Relaxed structures: P-3m1 CaO2H2(0001) on I-42d AgGaTe2(101)

8 cells of CaO2H2(0001) on 2 of AgGaTe2(101), with [1-100] along [010]; the film is strained by +2.1% and −4.7% in the plane and +0.9% along its normal. The learned potential PET-MAD placed the film on the substrate, for up to three pairs of terminations. DFT then relaxed up to 6 Å on each side of the interface, with the rest of the substrate held and the rest of the film rigid, and the same atoms of each slab alone.

The interface (16 Ag, 32 Ca, 16 Ga, 64 H, 64 O and 32 Te atoms), relaxed in r2SCAN+rVV10:
224
Lattice="6.3196 0 0 0 13.6224 0 0 0 56" pbc="T T F"
Te 4.111 4.024 7.076
Te 0.951 10.836 7.076
Ag 6.155 2.561 7.8
Ag 2.995 9.372 7.8
Ag 5.965 5.405 8.506
Ag 2.805 12.217 8.506
Te 1.735 1.196 8.988
Te 4.894 8.007 8.988
Ga 3.245 3.361 9.437
Ga 0.085 10.172 9.437
Te 1.73 5.393 10.252
Te 4.889 12.204 10.252
Ga 0.014 0.698 10.93
Ga 3.174 7.51 10.93
Te 4.747 2.707 11.518
Te 1.588 9.518 11.518
Ag 0 4.827 12.335
Ag 3.16 11.638 12.335
Te 1.468 0.085 13.035
Te 4.628 6.896 13.035
Ag 3.16 2.155 13.734
Ag 0 8.966 13.734
Te 1.58 4.276 14.533
Te 4.74 11.087 14.533
Ga 3.16 6.293 15.134
Ga 0 13.104 15.134
Te 4.852 1.551 15.834
Te 1.692 8.362 15.834
Ga 0 3.62 16.534
Ga 3.16 10.432 16.534
Te 4.74 5.638 17.134
Te 1.58 12.449 17.134
Ag 3.16 0.948 17.933
Ag 0 7.759 17.933
Te 1.468 3.017 18.633
Te 4.628 9.828 18.633
Ag 3.16 5.086 19.333
Ag 0 11.897 19.333
Te 4.74 0.396 20.132
Te 1.58 7.207 20.132
Ga 0 2.414 20.733
Ga 3.16 9.225 20.733
Te 4.852 4.483 21.432
Te 1.692 11.294 21.432
Ga 0 6.552 22.132
Ga 3.16 13.363 22.132
Te 1.58 1.758 22.733
Te 4.74 8.569 22.733
Ag 3.151 3.9 23.565
Ag 6.317 10.71 23.576
Te 1.442 5.976 24.241
Te 4.613 12.799 24.238
Ag 0.198 1.06 25.049
Ag 3.355 7.845 25.03
Te 4.87 3.262 25.639
Te 1.748 10.068 25.628
Ga 6.304 5.403 26.36
Ga 3.16 12.225 26.36
Ga 2.776 2.815 27.046
Ga 5.956 9.61 27.001
Te 1.644 0.517 27.343
Te 4.795 7.334 27.331
Te 4.886 11.579 28.192
Te 1.62 4.727 28.252
H 3.115 1.496 30.217
H 3.251 8.515 30.242
H 0.116 13.522 30.221
H 0.087 3.447 30.264
H 3.463 5.152 30.291
H 6.289 6.725 30.255
H 0.097 10.102 30.268
H 3.15 11.713 30.301
O 3.204 1.62 31.164
O 0.062 3.35 31.219
O 3.286 5.038 31.226
O 0.062 6.718 31.21
O 3.24 8.46 31.2
O 0.09 10.126 31.226
O 3.199 11.847 31.249
O 0.072 13.528 31.179
Ca 5.28 1.625 32.286
Ca 2.138 3.332 32.326
Ca 2.143 6.742 32.326
Ca 5.285 11.842 32.348
Ca 5.313 5.027 32.433
Ca 5.292 8.431 32.37
Ca 2.134 10.138 32.408
Ca 2.114 13.549 32.371
O 1.016 1.641 33.496
O 4.189 3.305 33.514
O 1.075 5.039 33.527
O 4.19 6.746 33.538
O 1.039 8.421 33.529
O 4.209 10.136 33.538
O 1.016 11.85 33.536
O 4.195 13.555 33.5
H 0.966 1.677 34.458
H 4.212 3.18 34.469
H 1.191 5.079 34.482
H 4.142 6.778 34.5
H 1.058 8.351 34.489
H 4.25 10.174 34.5
H 1.023 11.822 34.499
H 4.263 13.591 34.461
H 3.118 1.582 35.043
H 0.047 3.405 35.042
H 3.265 4.965 35.043
H 6.31 6.697 35.041
H 3.194 8.486 35.041
H 0.047 10.093 35.04
H 3.197 11.88 35.04
H 0.057 13.531 35.039
O 3.197 1.624 36.002
O 0.037 3.327 36.002
O 3.197 5.03 36.002
O 0.037 6.732 36.002
O 3.197 8.435 36.002
O 0.037 10.138 36.002
O 3.197 11.841 36.002
O 0.037 13.544 36.002
Ca 5.266 1.624 37.17
Ca 2.107 3.327 37.17
Ca 5.266 5.03 37.17
Ca 2.107 6.733 37.17
Ca 5.266 8.435 37.17
Ca 2.107 10.138 37.17
Ca 5.266 11.841 37.17
Ca 2.107 13.544 37.17
O 1.018 1.624 38.337
O 4.178 3.327 38.337
O 1.018 5.03 38.337
O 4.178 6.732 38.337
O 1.018 8.435 38.337
O 4.178 10.138 38.337
O 1.018 11.841 38.337
O 4.178 13.544 38.337
H 1.032 1.622 39.304
H 4.192 3.325 39.304
H 1.032 5.028 39.304
H 4.192 6.73 39.304
H 1.032 8.433 39.304
H 4.192 10.136 39.304
H 1.032 11.839 39.304
H 4.192 13.542 39.304
H 3.178 1.625 39.805
H 0.018 3.328 39.805
H 3.178 5.03 39.805
H 0.018 6.733 39.805
H 3.178 8.436 39.805
H 0.018 10.139 39.805
H 3.178 11.842 39.805
H 0.018 13.544 39.805
O 3.197 1.624 40.772
O 0.037 3.327 40.772
O 3.197 5.03 40.772
O 0.037 6.732 40.772
O 3.197 8.435 40.772
O 0.037 10.138 40.772
O 3.197 11.841 40.772
O 0.037 13.544 40.772
Ca 5.266 1.624 41.939
Ca 2.107 3.327 41.939
Ca 5.266 5.03 41.939
Ca 2.107 6.733 41.939
Ca 5.266 8.435 41.939
Ca 2.107 10.138 41.939
Ca 5.266 11.841 41.939
Ca 2.107 13.544 41.939
O 1.018 1.624 43.107
O 4.178 3.327 43.107
O 1.018 5.03 43.107
O 4.178 6.732 43.107
O 1.018 8.435 43.107
O 4.178 10.138 43.107
O 1.018 11.841 43.107
O 4.178 13.544 43.107
H 1.026 1.622 44.068
H 4.186 3.325 44.068
H 1.026 5.028 44.068
H 4.186 6.731 44.068
H 1.026 8.433 44.068
H 4.186 10.136 44.068
H 1.026 11.839 44.068
H 4.186 13.542 44.068
H 3.179 1.625 44.65
H 0.019 3.327 44.65
H 3.179 5.03 44.65
H 0.019 6.733 44.65
H 3.179 8.436 44.65
H 0.019 10.139 44.65
H 3.179 11.841 44.65
H 0.019 13.544 44.65
O 3.203 1.63 45.611
O 0.043 3.333 45.611
O 3.203 5.036 45.611
O 0.043 6.738 45.611
O 3.203 8.441 45.611
O 0.043 10.144 45.611
O 3.203 11.847 45.611
O 0.043 13.55 45.611
Ca 5.265 1.63 46.778
Ca 2.105 3.332 46.778
Ca 5.265 5.035 46.778
Ca 2.105 6.738 46.778
Ca 5.265 8.441 46.778
Ca 2.105 10.144 46.778
Ca 5.265 11.846 46.778
Ca 2.105 13.549 46.778
O 1.005 1.63 47.931
O 4.165 3.333 47.931
O 1.005 5.036 47.931
O 4.165 6.739 47.931
O 1.005 8.441 47.931
O 4.165 10.144 47.931
O 1.005 11.847 47.931
O 4.165 13.55 47.931
H 1.014 1.623 48.888
H 4.173 3.326 48.888
H 1.014 5.028 48.888
H 4.173 6.731 48.888
H 1.014 8.434 48.888
H 4.173 10.137 48.888
H 1.014 11.84 48.888
H 4.173 13.542 48.888

The strained slab of P-3m1 CaO2H2(0001) alone (32 Ca, 64 H and 64 O atoms), relaxed in r2SCAN+rVV10:
160
Lattice="6.3196 0 0 0 13.6224 0 0 0 32" pbc="T T F"
H 3.228 1.623 6.677
H 0.068 3.326 6.677
H 3.228 5.029 6.677
H 0.068 6.732 6.677
H 3.228 8.434 6.677
H 0.068 10.137 6.677
H 3.228 11.84 6.677
H 0.068 13.543 6.677
O 3.24 1.63 7.635
O 0.08 3.332 7.635
O 3.24 5.035 7.635
O 0.08 6.738 7.635
O 3.24 8.441 7.635
O 0.08 10.143 7.635
O 3.24 11.846 7.635
O 0.08 13.549 7.635
Ca 5.299 1.629 8.787
Ca 2.139 3.332 8.787
Ca 5.299 5.034 8.787
Ca 2.139 6.737 8.787
Ca 5.299 8.44 8.787
Ca 2.139 10.143 8.787
Ca 5.299 11.846 8.787
Ca 2.139 13.548 8.787
O 1.042 1.629 9.949
O 4.202 3.332 9.949
O 1.042 5.035 9.949
O 4.202 6.738 9.949
O 1.042 8.44 9.949
O 4.202 10.143 9.949
O 1.042 11.846 9.949
O 4.202 13.549 9.949
H 1.063 1.624 10.912
H 4.223 3.327 10.912
H 1.063 5.03 10.912
H 4.223 6.733 10.912
H 1.063 8.435 10.912
H 4.223 10.138 10.912
H 1.063 11.841 10.912
H 4.223 13.544 10.912
H 3.211 1.622 11.484
H 0.051 3.324 11.484
H 3.211 5.027 11.484
H 0.051 6.73 11.484
H 3.211 8.433 11.484
H 0.051 10.136 11.484
H 3.211 11.838 11.484
H 0.051 13.541 11.484
O 3.222 1.624 12.447
O 0.062 3.327 12.447
O 3.222 5.03 12.447
O 0.062 6.732 12.447
O 3.222 8.435 12.447
O 0.062 10.138 12.447
O 3.222 11.841 12.447
O 0.062 13.544 12.447
Ca 5.292 1.624 13.615
Ca 2.132 3.327 13.615
Ca 5.292 5.03 13.615
Ca 2.132 6.733 13.615
Ca 5.292 8.435 13.615
Ca 2.132 10.138 13.615
Ca 5.292 11.841 13.615
Ca 2.132 13.544 13.615
O 1.044 1.624 14.782
O 4.204 3.327 14.782
O 1.044 5.029 14.782
O 4.204 6.732 14.782
O 1.044 8.435 14.782
O 4.204 10.138 14.782
O 1.044 11.841 14.782
O 4.204 13.543 14.782
H 1.058 1.622 15.749
H 4.218 3.325 15.749
H 1.058 5.027 15.749
H 4.218 6.73 15.749
H 1.058 8.433 15.749
H 4.218 10.136 15.749
H 1.058 11.839 15.749
H 4.218 13.541 15.749
H 3.204 1.625 16.25
H 0.044 3.327 16.25
H 3.204 5.03 16.25
H 0.044 6.733 16.25
H 3.204 8.436 16.25
H 0.044 10.139 16.25
H 3.204 11.841 16.25
H 0.044 13.544 16.25
O 3.222 1.624 17.217
O 0.062 3.327 17.217
O 3.222 5.03 17.217
O 0.062 6.732 17.217
O 3.222 8.435 17.217
O 0.062 10.138 17.217
O 3.222 11.841 17.217
O 0.062 13.544 17.217
Ca 5.292 1.624 18.384
Ca 2.132 3.327 18.384
Ca 5.292 5.03 18.384
Ca 2.132 6.733 18.384
Ca 5.292 8.435 18.384
Ca 2.132 10.138 18.384
Ca 5.292 11.841 18.384
Ca 2.132 13.544 18.384
O 1.044 1.624 19.552
O 4.204 3.327 19.552
O 1.044 5.029 19.552
O 4.204 6.732 19.552
O 1.044 8.435 19.552
O 4.204 10.138 19.552
O 1.044 11.841 19.552
O 4.204 13.543 19.552
H 1.052 1.622 20.513
H 4.211 3.325 20.513
H 1.052 5.028 20.513
H 4.211 6.73 20.513
H 1.052 8.433 20.513
H 4.211 10.136 20.513
H 1.052 11.839 20.513
H 4.211 13.542 20.513
H 3.205 1.625 21.095
H 0.045 3.327 21.095
H 3.205 5.03 21.095
H 0.045 6.733 21.095
H 3.205 8.436 21.095
H 0.045 10.138 21.095
H 3.205 11.841 21.095
H 0.045 13.544 21.095
O 3.229 1.63 22.056
O 0.069 3.333 22.056
O 3.229 5.035 22.056
O 0.069 6.738 22.056
O 3.229 8.441 22.056
O 0.069 10.144 22.056
O 3.229 11.847 22.056
O 0.069 13.549 22.056
Ca 5.291 1.63 23.223
Ca 2.131 3.332 23.223
Ca 5.291 5.035 23.223
Ca 2.131 6.738 23.223
Ca 5.291 8.441 23.223
Ca 2.131 10.143 23.223
Ca 5.291 11.846 23.223
Ca 2.131 13.549 23.223
O 1.031 1.63 24.376
O 4.19 3.333 24.376
O 1.031 5.036 24.376
O 4.19 6.738 24.376
O 1.031 8.441 24.376
O 4.19 10.144 24.376
O 1.031 11.847 24.376
O 4.19 13.55 24.376
H 1.039 1.623 25.333
H 4.199 3.325 25.333
H 1.039 5.028 25.333
H 4.199 6.731 25.333
H 1.039 8.434 25.333
H 4.199 10.137 25.333
H 1.039 11.839 25.333
H 4.199 13.542 25.333

The interface (16 Ag, 32 Ca, 16 Ga, 64 H, 64 O and 32 Te atoms), relaxed in r2SCAN+rVV10:
224
Lattice="6.3196 0 0 0 13.6224 0 0 0 56" pbc="T T F"
Te 1.66 1.263 7.073
Te 4.82 8.074 7.073
Te 1.593 5.488 8.013
Te 4.753 12.3 8.013
Ga 2.767 3.211 8.283
Ga 5.927 10.022 8.283
Ga 6.292 0.601 8.941
Ga 3.132 7.412 8.941
Te 4.864 2.736 9.704
Te 1.704 9.548 9.704
Ag 0.142 4.957 10.321
Ag 3.301 11.768 10.321
Te 1.432 0.058 11.08
Te 4.592 6.869 11.08
Ag 3.129 2.126 11.784
Ag 6.289 8.937 11.784
Te 1.58 4.276 12.599
Te 4.74 11.087 12.599
Ga 3.16 6.293 13.2
Ga 0 13.104 13.2
Te 4.852 1.551 13.899
Te 1.692 8.362 13.899
Ga 0 3.62 14.599
Ga 3.16 10.432 14.599
Te 4.74 5.638 15.2
Te 1.58 12.449 15.2
Ag 3.16 0.948 15.999
Ag 0 7.759 15.999
Te 1.468 3.017 16.699
Te 4.628 9.828 16.699
Ag 3.16 5.086 17.398
Ag 0 11.897 17.398
Te 4.74 0.396 18.197
Te 1.58 7.207 18.197
Ga 0 2.414 18.798
Ga 3.16 9.225 18.798
Te 4.852 4.483 19.498
Te 1.692 11.294 19.498
Ga 0 6.552 20.198
Ga 3.16 13.363 20.198
Te 1.58 1.758 20.798
Te 4.74 8.569 20.798
Ag 3.16 3.88 21.597
Ag 0 10.691 21.597
Te 1.468 5.949 22.297
Te 4.628 12.76 22.297
Ag 0 1.207 22.997
Ag 3.16 8.018 22.997
Te 4.759 3.341 23.803
Te 1.615 10.159 23.796
Ga 0.017 5.347 24.418
Ga 3.188 12.162 24.429
Te 1.717 0.643 25.09
Te 4.902 7.469 25.072
Ga 3.255 2.668 25.859
Ga 0.129 9.488 25.861
Te 1.715 4.794 26.372
Te 4.905 11.615 26.376
Ag 5.991 0.594 26.892
Ag 2.862 7.361 26.853
Ag 6.201 3.442 27.688
Ag 3.118 10.199 27.684
Te 4.078 2.002 28.219
Te 0.981 8.781 28.199
H 2.52 3.972 30.242
H 5.598 5.858 30.213
H 2.555 7.438 30.24
H 2.312 10.836 30.232
H 5.539 12.636 30.218
H 2.454 0.713 30.27
H 5.795 2.41 30.306
H 5.573 9.215 30.274
O 2.478 0.7 31.229
O 2.475 4.062 31.196
O 5.622 5.795 31.17
O 2.486 7.502 31.194
O 5.614 9.192 31.232
O 2.464 10.893 31.178
O 5.619 12.607 31.174
O 5.685 2.374 31.258
Ca 4.545 4.088 32.337
Ca 1.374 5.783 32.306
Ca 4.514 10.905 32.334
Ca 1.361 12.601 32.318
Ca 4.543 0.679 32.369
Ca 1.401 2.383 32.428
Ca 4.533 7.49 32.375
Ca 1.368 9.192 32.358
O 0.283 0.662 33.537
O 3.473 2.393 33.543
O 0.285 4.111 33.521
O 3.43 5.78 33.504
O 0.288 7.477 33.508
O 3.426 9.202 33.519
O 0.263 10.903 33.501
O 3.421 12.601 33.506
H 0.323 0.591 34.497
H 3.563 2.402 34.502
H 0.283 4.17 34.482
H 3.399 5.748 34.467
H 0.327 7.442 34.47
H 3.491 9.2 34.481
H 0.277 10.957 34.462
H 3.383 12.561 34.468
H 2.461 0.702 35.038
H 5.657 2.362 35.04
H 2.423 4.041 35.039
H 5.547 5.803 35.039
H 2.445 7.501 35.038
H 5.636 9.197 35.039
H 2.417 10.843 35.039
H 5.531 12.604 35.04
O 2.438 0.677 36.001
O 5.598 2.379 36.001
O 2.438 4.082 36.001
O 5.598 5.785 36.001
O 2.438 7.488 36.001
O 5.598 9.191 36.001
O 2.438 10.893 36.001
O 5.598 12.596 36.001
Ca 4.508 0.677 37.169
Ca 1.348 2.38 37.169
Ca 4.508 4.082 37.169
Ca 1.348 5.785 37.169
Ca 4.508 7.488 37.169
Ca 1.348 9.191 37.169
Ca 4.508 10.894 37.169
Ca 1.348 12.596 37.169
O 0.26 0.676 38.336
O 3.42 2.379 38.336
O 0.26 4.082 38.336
O 3.42 5.785 38.336
O 0.26 7.488 38.336
O 3.42 9.19 38.336
O 0.26 10.893 38.336
O 3.42 12.596 38.336
H 0.274 0.674 39.303
H 3.434 2.377 39.303
H 0.274 4.08 39.303
H 3.434 5.783 39.303
H 0.274 7.486 39.303
H 3.434 9.188 39.303
H 0.274 10.891 39.303
H 3.434 12.594 39.303
H 2.419 0.677 39.804
H 5.579 2.38 39.804
H 2.419 4.083 39.804
H 5.579 5.786 39.804
H 2.419 7.488 39.804
H 5.579 9.191 39.804
H 2.419 10.894 39.804
H 5.579 12.597 39.804
O 2.438 0.677 40.77
O 5.598 2.379 40.77
O 2.438 4.082 40.77
O 5.598 5.785 40.77
O 2.438 7.488 40.77
O 5.598 9.191 40.77
O 2.438 10.893 40.77
O 5.598 12.596 40.77
Ca 4.508 0.677 41.938
Ca 1.348 2.38 41.938
Ca 4.508 4.082 41.938
Ca 1.348 5.785 41.938
Ca 4.508 7.488 41.938
Ca 1.348 9.191 41.938
Ca 4.508 10.894 41.938
Ca 1.348 12.596 41.938
O 0.26 0.676 43.105
O 3.42 2.379 43.105
O 0.26 4.082 43.105
O 3.42 5.785 43.105
O 0.26 7.488 43.105
O 3.42 9.19 43.105
O 0.26 10.893 43.105
O 3.42 12.596 43.105
H 0.267 0.675 44.067
H 3.427 2.377 44.067
H 0.267 4.08 44.067
H 3.427 5.783 44.067
H 0.267 7.486 44.067
H 3.427 9.189 44.067
H 0.267 10.891 44.067
H 3.427 12.594 44.067
H 2.42 0.677 44.649
H 5.58 2.38 44.649
H 2.42 4.083 44.649
H 5.58 5.785 44.649
H 2.42 7.488 44.649
H 5.58 9.191 44.649
H 2.42 10.894 44.649
H 5.58 12.597 44.649
O 2.444 0.682 45.61
O 5.604 2.385 45.61
O 2.444 4.088 45.61
O 5.604 5.791 45.61
O 2.444 7.494 45.61
O 5.604 9.196 45.61
O 2.444 10.899 45.61
O 5.604 12.602 45.61
Ca 4.506 0.682 46.777
Ca 1.347 2.385 46.777
Ca 4.506 4.088 46.777
Ca 1.347 5.791 46.777
Ca 4.506 7.493 46.777
Ca 1.347 9.196 46.777
Ca 4.506 10.899 46.777
Ca 1.347 12.602 46.777
O 0.246 0.683 47.929
O 3.406 2.385 47.929
O 0.246 4.088 47.929
O 3.406 5.791 47.929
O 0.246 7.494 47.929
O 3.406 9.197 47.929
O 0.246 10.899 47.929
O 3.406 12.602 47.929
H 0.255 0.675 48.887
H 3.415 2.378 48.887
H 0.255 4.081 48.887
H 3.415 5.784 48.887
H 0.255 7.487 48.887
H 3.415 9.189 48.887
H 0.255 10.892 48.887
H 3.415 12.595 48.887
